Relaxed surfaces of W3CoGa2C (Fd-3m)

Miller indices refer to the conventional cell with roughly a = 11.2 Å. A slab's termination, or an adsorbate's site, needn't be the most stable one. Unless it was free, the lattice is the bulk crystal's, which may come from another functional.

A (111) slab (8 C, 8 Co, 16 Ga and 24 W atoms), relaxed in r2SCAN with the first 28 atoms held:
56
Lattice="7.9444 0 0 -3.9722 6.8801 0 0 0 26.2758" pbc="T T F"
Ga -0.615 1.938 5.969
Ga 4.587 1.938 5.969
Ga 1.986 6.444 5.969
Ga -1.986 5.733 6.459
W 1.986 1.611 6.579
W 0.402 4.354 6.579
W 3.57 4.354 6.579
Co -1.986 3.482 7.423
Co -3.936 6.859 7.423
Co -0.036 6.859 7.423
C 1.986 3.44 7.48
Ga 5.958 1.147 8.247
W 0.429 2.541 8.628
W 3.543 2.541 8.628
W 1.986 5.238 8.628
Ga 1.986 0.381 8.887
Ga -0.663 4.969 8.887
Ga 4.635 4.969 8.887
W 4.42 0.259 10.279
W 7.496 0.259 10.279
W 5.958 2.923 10.279
C 0 2.293 10.724
C 3.972 2.293 10.724
Co -1.986 5.733 10.724
C 1.986 5.733 10.724
W 1.986 1.664 11.169
W 0.448 4.328 11.169
W 3.524 4.328 11.169
Ga -1.986 4.184 12.616
Ga -3.328 6.508 12.616
Ga -0.644 6.508 12.616
W -0.446 2.036 12.773
W 4.418 2.036 12.773
W 1.986 6.249 12.773
Ga 1.986 3.44 13.124
C 5.958 1.147 13.939
Co 1.986 1.12 14.046
Co -0.023 4.6 14.046
Co 3.995 4.6 14.046
Ga -1.986 5.733 14.845
W 4.468 0.286 15.175
W 7.449 0.286 15.175
W 5.958 2.868 15.175
Ga 0.663 2.676 15.303
Ga 3.309 2.676 15.303
Ga 1.986 4.968 15.303
W 1.986 0.659 16.747
W -0.422 4.83 16.747
W 4.394 4.83 16.747
Co 1.986 3.44 17.178
W -0.63 1.929 17.406
W 4.602 1.929 17.406
C -1.986 3.581 17.424
W 1.986 6.461 17.406
C -3.85 6.809 17.424
C -0.122 6.809 17.424

A (111) slab (8 C, 8 Co, 16 Ga and 24 W atoms), relaxed in r2SCAN with the first 28 atoms held:
56
Lattice="7.9444 0 0 -3.9722 6.8801 0 0 0 26.2758" pbc="T T F"
W -0.63 1.93 6.376
W 4.602 1.93 6.376
C -1.986 3.582 6.356
W 1.986 6.461 6.376
C -3.849 6.809 6.356
C -0.123 6.809 6.356
Co 1.986 3.44 6.618
W 1.986 0.655 7.045
W -0.426 4.833 7.045
W 4.398 4.833 7.045
Ga 0.662 2.676 8.483
Ga 3.31 2.676 8.483
Ga 1.986 4.969 8.483
W 4.461 0.282 8.604
W 7.455 0.282 8.604
W 5.958 2.875 8.604
Ga -1.986 5.733 8.96
Co 1.986 1.147 9.808
C 5.958 1.147 9.808
Co 0 4.587 9.808
Co 3.972 4.587 9.808
Ga 1.986 3.44 10.648
W -0.448 2.035 10.985
W 4.42 2.035 10.985
W 1.986 6.251 10.985
Ga -1.986 4.177 11.169
Ga -3.334 6.511 11.169
Ga -0.638 6.511 11.169
W 1.986 1.664 12.587
W 0.448 4.328 12.587
W 3.524 4.328 12.587
Co -1.986 5.733 13.036
C 0.015 2.302 13.063
C 3.957 2.302 13.063
C 1.986 5.716 13.063
W 4.443 0.272 13.494
W 7.474 0.272 13.494
W 5.958 2.896 13.494
Ga 1.986 0.382 14.876
Ga -0.662 4.969 14.876
Ga 4.634 4.969 14.876
W 0.427 2.54 15.159
W 3.545 2.54 15.159
W 1.986 5.24 15.159
Ga 5.958 1.147 15.542
C 1.986 3.44 16.304
Co -1.986 3.483 16.352
Co -3.935 6.859 16.352
Co -0.037 6.859 16.352
W 1.986 1.605 17.194
W 0.397 4.358 17.194
W 3.575 4.358 17.194
Ga -1.986 5.733 17.305
Ga -0.614 1.939 17.812
Ga 4.586 1.939 17.812
Ga 1.986 6.442 17.812

A (111) slab with N added as an adsorbate (8 C, 8 Co, 16 Ga, 1 N and 24 W atoms), relaxed in r2SCAN with the first 28 atoms held:
57
Lattice="7.9444 0 0 -3.9722 6.8801 0 0 0 26.2758" pbc="T T F"
Ga -0.615 1.938 5.969
Ga 4.587 1.938 5.969
Ga 1.986 6.444 5.969
Ga -1.986 5.733 6.459
W 1.986 1.611 6.579
W 0.402 4.354 6.579
W 3.57 4.354 6.579
Co -1.986 3.482 7.423
Co -3.936 6.859 7.423
Co -0.036 6.859 7.423
C 1.986 3.44 7.48
Ga 5.958 1.147 8.247
W 0.429 2.541 8.628
W 3.543 2.541 8.628
W 1.986 5.238 8.628
Ga 1.986 0.381 8.887
Ga -0.663 4.969 8.887
Ga 4.635 4.969 8.887
W 4.42 0.259 10.279
W 7.496 0.259 10.279
W 5.958 2.923 10.279
C 0 2.293 10.724
C 3.972 2.293 10.724
Co -1.986 5.733 10.724
C 1.986 5.733 10.724
W 1.986 1.664 11.169
W 0.448 4.328 11.169
W 3.524 4.328 11.169
Ga -1.986 4.185 12.631
Ga -3.327 6.508 12.631
Ga -0.645 6.507 12.631
W -0.461 2.027 12.763
W 4.434 2.027 12.763
W 1.986 6.266 12.763
Ga 1.986 3.44 13.115
Co 1.987 1.12 14.041
C 5.959 1.146 13.971
Co -0.023 4.6 14.043
Co 3.996 4.599 14.041
Ga -1.986 5.733 14.895
W 4.476 0.29 15.233
W 7.441 0.291 15.234
W 5.959 2.859 15.233
Ga 0.661 2.674 15.269
Ga 3.313 2.674 15.268
Ga 1.987 4.97 15.269
W 1.987 0.766 16.749
W -0.329 4.777 16.75
W 4.303 4.776 16.749
Co 1.986 3.44 17.193
C -1.985 3.667 17.399
C -3.774 6.765 17.399
C -0.196 6.766 17.399
W -0.558 1.969 17.459
W 4.534 1.969 17.457
W 1.988 6.379 17.459
N 5.96 1.146 18.563

A (111) slab with N added as an adsorbate (8 C, 8 Co, 16 Ga, 1 N and 24 W atoms), relaxed in r2SCAN with the first 28 atoms held:
57
Lattice="7.9444 0 0 -3.9722 6.8801 0 0 0 26.2758" pbc="T T F"
W -0.63 1.93 6.376
W 4.602 1.93 6.376
C -1.986 3.582 6.356
W 1.986 6.461 6.376
C -3.849 6.809 6.356
C -0.123 6.809 6.356
Co 1.986 3.44 6.618
W 1.986 0.655 7.045
W -0.426 4.833 7.045
W 4.398 4.833 7.045
Ga 0.662 2.676 8.483
Ga 3.31 2.676 8.483
Ga 1.986 4.969 8.483
W 4.461 0.282 8.604
W 7.455 0.282 8.604
W 5.958 2.875 8.604
Ga -1.986 5.733 8.96
Co 1.986 1.147 9.808
C 5.958 1.147 9.808
Co 0 4.587 9.808
Co 3.972 4.587 9.808
Ga 1.986 3.44 10.648
W -0.448 2.035 10.985
W 4.42 2.035 10.985
W 1.986 6.251 10.985
Ga -1.986 4.177 11.169
Ga -3.334 6.511 11.169
Ga -0.638 6.511 11.169
W 1.993 1.648 12.595
W 0.449 4.327 12.586
W 3.541 4.33 12.595
C 0.015 2.288 13.048
Co -2.014 5.75 13.039
C 1.998 5.723 13.048
C 3.964 2.298 13.057
W 4.437 0.261 13.492
W 7.49 0.262 13.513
W 5.965 2.907 13.492
Ga 1.995 0.395 14.929
Ga -0.687 4.983 14.857
Ga 4.628 4.955 14.929
W 0.417 2.542 15.115
W 3.508 2.562 15.128
W 1.979 5.248 15.115
Ga 5.927 1.165 15.531
Co 7.941 0.002 16.268
C 1.931 3.472 16.31
Co -1.997 3.494 16.424
Co -0.053 6.862 16.424
W 0.316 4.404 17.145
W 2.199 1.692 17.35
W 3.607 4.129 17.35
Ga -2.077 5.786 17.374
Ga -0.452 1.916 17.79
Ga 2.087 6.314 17.79
Ga 4.926 1.743 17.931
N 3.312 2.674 18.631
